Relaxed surfaces of Cs8NiPt3As8 (C2/m)

Miller indices refer to the conventional cell with roughly a = 15.1 Å, b = 7.1 Å, c = 12.8 Å, beta = 90.5°. A slab's termination, or an adsorbate's site, needn't be the most stable one. Unless it was free, the lattice is the bulk crystal's, which may come from another functional.

A (100) slab (16 As, 16 Cs, 2 Ni and 6 Pt atoms), relaxed in r2SCAN:
40
Lattice="7.0791 0 0 0 12.7821 0 0 0 30.2041" pbc="T T F"
Cs 0 11.201 8.266
Cs 0 4.688 8.394
As 1.206 7.996 9.839
As 5.873 7.996 9.839
As 1.204 1.465 9.955
As 5.875 1.465 9.955
Cs 3.54 11.174 10.066
Cs 3.54 4.757 10.172
Pt 0 6.387 11.348
Pt 0 9.701 11.251
Ni 0 12.772 11.341
Pt 0 3.103 11.438
Cs 3.54 8.029 12.627
Cs 3.54 1.619 12.712
As 1.205 11.323 12.749
As 5.874 11.323 12.749
As 1.208 4.788 12.869
As 5.871 4.788 12.869
Cs 0 8.08 14.392
Cs 0 1.602 14.519
Cs 3.54 11.25 15.685
Cs 3.54 4.773 15.812
As 2.331 8.064 17.335
As 4.748 8.064 17.335
As 2.334 1.529 17.455
As 4.745 1.529 17.455
Cs 0 11.234 17.492
Cs 0 4.823 17.577
Pt 3.54 9.75 18.766
Ni 3.54 0.08 18.863
Pt 3.54 6.466 18.856
Pt 3.54 3.152 18.954
Cs 0 8.096 20.032
Cs 0 1.679 20.138
As 2.336 11.387 20.249
As 4.743 11.387 20.249
As 2.333 4.856 20.365
As 4.746 4.856 20.365
Cs 3.54 8.164 21.811
Cs 3.54 1.652 21.938

A (100) slab with CO added as an adsorbate (16 As, 1 C, 16 Cs, 2 Ni, 1 O and 6 Pt atoms), relaxed in r2SCAN with the first 20 atoms held:
42
Lattice="7.0791 0 0 0 12.7821 0 0 0 30.2041" pbc="T T F"
Cs 0 11.201 7.016
Cs 0 4.688 7.144
As 1.206 7.996 8.589
As 5.873 7.996 8.589
As 1.204 1.465 8.705
As 5.875 1.465 8.705
Cs 3.54 11.174 8.816
Cs 3.54 4.757 8.922
Pt 0 9.701 10.001
Pt 0 6.387 10.098
Ni 0 12.772 10.091
Pt 0 3.103 10.188
Cs 3.54 8.029 11.377
Cs 3.54 1.619 11.462
As 1.205 11.323 11.499
As 5.874 11.323 11.499
As 1.208 4.788 11.619
As 5.871 4.788 11.619
Cs 0 8.08 13.142
Cs 0 1.602 13.269
Cs 3.542 4.822 14.513
Cs 3.537 11.259 14.465
As 2.334 1.606 16.152
As 4.743 1.608 16.153
Cs 0.003 4.832 16.154
As 2.333 8.014 16.168
As 4.743 8.012 16.163
Cs 7.076 11.21 16.234
Pt 3.542 9.749 17.533
Ni 3.539 0.166 17.567
Pt 3.536 3.288 17.643
Pt 3.537 6.357 17.66
Cs 0 1.666 18.823
Cs 7.074 8.035 18.847
As 5.035 4.802 18.949
As 2.339 11.459 18.936
As 4.738 11.461 18.94
As 2.045 4.804 18.956
C 3.543 5.086 20.23
Cs 3.539 1.722 20.682
Cs 3.531 8.369 20.686
O 3.546 5.49 21.393

A (100) slab with CO added as an adsorbate (16 As, 1 C, 16 Cs, 2 Ni, 1 O and 6 Pt atoms), relaxed in r2SCAN with the first 20 atoms held:
42
Lattice="7.0791 0 0 0 12.7821 0 0 0 30.2041" pbc="T T F"
Cs 0 11.201 7.016
Cs 0 4.688 7.144
As 1.206 7.996 8.589
As 5.873 7.996 8.589
As 1.204 1.465 8.705
As 5.875 1.465 8.705
Cs 3.54 11.174 8.816
Cs 3.54 4.757 8.922
Pt 0 9.701 10.001
Pt 0 6.387 10.098
Ni 0 12.772 10.091
Pt 0 3.103 10.188
Cs 3.54 8.029 11.377
Cs 3.54 1.619 11.462
As 1.205 11.323 11.499
As 5.874 11.323 11.499
As 1.208 4.788 11.619
As 5.871 4.788 11.619
Cs 0 8.08 13.142
Cs 0 1.602 13.269
Cs 3.623 11.339 14.427
Cs 3.501 4.773 14.593
As 4.69 8.117 15.935
Cs 0.159 11.245 15.948
As 2.275 8.07 15.963
As 4.66 1.548 16.336
Cs 7.026 4.679 16.399
As 2.257 1.529 16.475
Pt 3.445 9.789 17.437
Pt 3.54 6.562 17.535
Ni 3.551 0.02 17.747
Pt 3.509 3.212 17.829
Cs 7.068 8.079 18.642
As 5.116 11.17 18.557
As 2.094 11.297 18.899
As 2.293 5.041 19.074
As 4.707 5.006 19.123
Cs 6.775 1.428 19.24
C 3.763 12.034 19.681
Cs 3.562 8.349 20.507
O 3.937 0.033 20.658
Cs 3.2 2.577 21.338

A (100) slab with CO added as an adsorbate (16 As, 1 C, 16 Cs, 2 Ni, 1 O and 6 Pt atoms), relaxed in r2SCAN with the first 20 atoms held:
42
Lattice="7.0791 0 0 0 12.7821 0 0 0 30.2041" pbc="T T F"
Cs 0 11.201 7.016
Cs 0 4.688 7.144
As 1.206 7.996 8.589
As 5.873 7.996 8.589
As 1.204 1.465 8.705
As 5.875 1.465 8.705
Cs 3.54 11.174 8.816
Cs 3.54 4.757 8.922
Pt 0 9.701 10.001
Pt 0 6.387 10.098
Ni 0 12.772 10.091
Pt 0 3.103 10.188
Cs 3.54 8.029 11.377
Cs 3.54 1.619 11.462
As 1.205 11.323 11.499
As 5.874 11.323 11.499
As 1.208 4.788 11.619
As 5.871 4.788 11.619
Cs 0 8.08 13.142
Cs 0 1.602 13.269
Cs 3.535 11.255 14.43
Cs 3.558 4.78 14.561
As 2.321 8.076 16.101
As 4.736 8.073 16.078
As 2.325 1.519 16.198
As 4.737 1.529 16.199
Cs 7.072 11.24 16.244
Cs 0.035 4.822 16.307
Pt 3.538 9.765 17.512
Ni 3.537 0.07 17.598
Pt 3.53 6.481 17.614
Pt 3.512 3.143 17.694
Cs 7.051 8.115 18.801
Cs 7.074 1.672 18.908
As 2.333 11.394 18.999
As 4.738 11.396 19.003
As 4.768 4.837 19.051
As 2.353 4.856 19.122
Cs 3.502 8.184 20.622
Cs 3.542 1.685 20.772
C 4.567 4.67 22.021
O 4.72 5.718 22.467
